Relaxed structures: V4NiPd

In V4NiPd, a fraction x of the Ni atoms was replaced by Pt. Every composition used one cell of 12 atoms with 2 of these sites, and the atoms and the lattice relaxed.

V4NiPd (P2/m), relaxed in vdW-DF2 (VASP):
{"group": "P2/m", "cell": {"a": 4.102, "b": 3.294, "c": 6.548, "beta": 108.19}, "sites": [["Ni", "1a", 0, 0, 0], ["Pd", "1e", 0.5, 0.5, 0], ["V", "2m", 0.3295, 0, 0.6592], ["V", "2n", 0.1665, 0.5, 0.3331]]}

V4NiPd (P2/m), relaxed in HSE03 (our DFT code):
{"group": "P2/m", "cell": {"a": 3.948, "b": 3.21, "c": 6.371, "beta": 108.0}, "sites": [["Ni", "1a", 0, 0, 0], ["Pd", "1e", 0.5, 0.5, 0], ["V", "2m", 0.3307, 0, 0.6619], ["V", "2n", 0.1665, 0.5, 0.3326]]}

V8NiPd2Pt (C2/m), relaxed in PBEsol (our DFT code):
{"group": "C2/m", "cell": {"a": 7.934, "b": 6.699, "c": 6.269, "beta": 108.43}, "sites": [["Ni", "2b", 0, 0.5, 0], ["Pd", "4e", 0.25, 0.25, 0], ["Pt", "2a", 0, 0, 0], ["V", "4i", 0.1625, 0, 0.6617], ["V", "4i", 0.1683, 0.5, 0.664], ["V", "8j", 0.0835, 0.2613, 0.3325]]}

V8NiPd2Pt (C2/m), relaxed in vdW-DF2 (VASP):
{"group": "C2/m", "cell": {"a": 8.357, "b": 6.746, "c": 6.537, "beta": 108.58}, "sites": [["Ni", "2b", 0, 0.5, 0], ["Pd", "4e", 0.25, 0.25, 0], ["Pt", "2a", 0, 0, 0], ["V", "4i", 0.162, 0, 0.6562], ["V", "4i", 0.166, 0.5, 0.6586], ["V", "8j", 0.0845, 0.26, 0.3367]]}

V8NiPd2Pt (C2/m), relaxed in HSE03 (our DFT code):
{"group": "C2/m", "cell": {"a": 8.029, "b": 6.564, "c": 6.362, "beta": 108.33}, "sites": [["Ni", "2b", 0, 0.5, 0], ["Pd", "4e", 0.25, 0.25, 0], ["Pt", "2a", 0, 0, 0], ["V", "4i", 0.1633, 0, 0.6601], ["V", "4i", 0.1666, 0.5, 0.6609], ["V", "8j", 0.084, 0.2581, 0.3351]]}

V8NiPd2Pt (C2/m), relaxed in HSE06 (our DFT code):
{"group": "C2/m", "cell": {"a": 8.021, "b": 6.558, "c": 6.359, "beta": 108.34}, "sites": [["Ni", "2b", 0, 0.5, 0], ["Pd", "4e", 0.25, 0.25, 0], ["Pt", "2a", 0, 0, 0], ["V", "4i", 0.1631, 0, 0.6599], ["V", "4i", 0.1666, 0.5, 0.6608], ["V", "8j", 0.084, 0.2582, 0.3351]]}

V4PdPt (P2/m), relaxed in r2SCAN (our DFT code):
{"group": "P2/m", "cell": {"a": 4.012, "b": 3.465, "c": 6.299, "beta": 108.54}, "sites": [["Pd", "1e", 0.5, 0.5, 0], ["Pt", "1a", 0, 0, 0], ["V", "2m", 0.3317, 0, 0.6631], ["V", "2n", 0.1678, 0.5, 0.3357]]}

V4PdPt (P2/m), relaxed in PBEsol (our DFT code):
{"group": "P2/m", "cell": {"a": 3.952, "b": 3.485, "c": 6.241, "beta": 108.43}, "sites": [["Pd", "1e", 0.5, 0.5, 0], ["Pt", "1a", 0, 0, 0], ["V", "2m", 0.3318, 0, 0.6635], ["V", "2n", 0.1677, 0.5, 0.3356]]}

V4PdPt (P2/m), relaxed in vdW-DF2 (VASP):
{"group": "P2/m", "cell": {"a": 4.202, "b": 3.476, "c": 6.52, "beta": 108.71}, "sites": [["Pd", "1e", 0.5, 0.5, 0], ["Pt", "1a", 0, 0, 0], ["V", "2m", 0.3291, 0, 0.6573], ["V", "2n", 0.1699, 0.5, 0.3403]]}
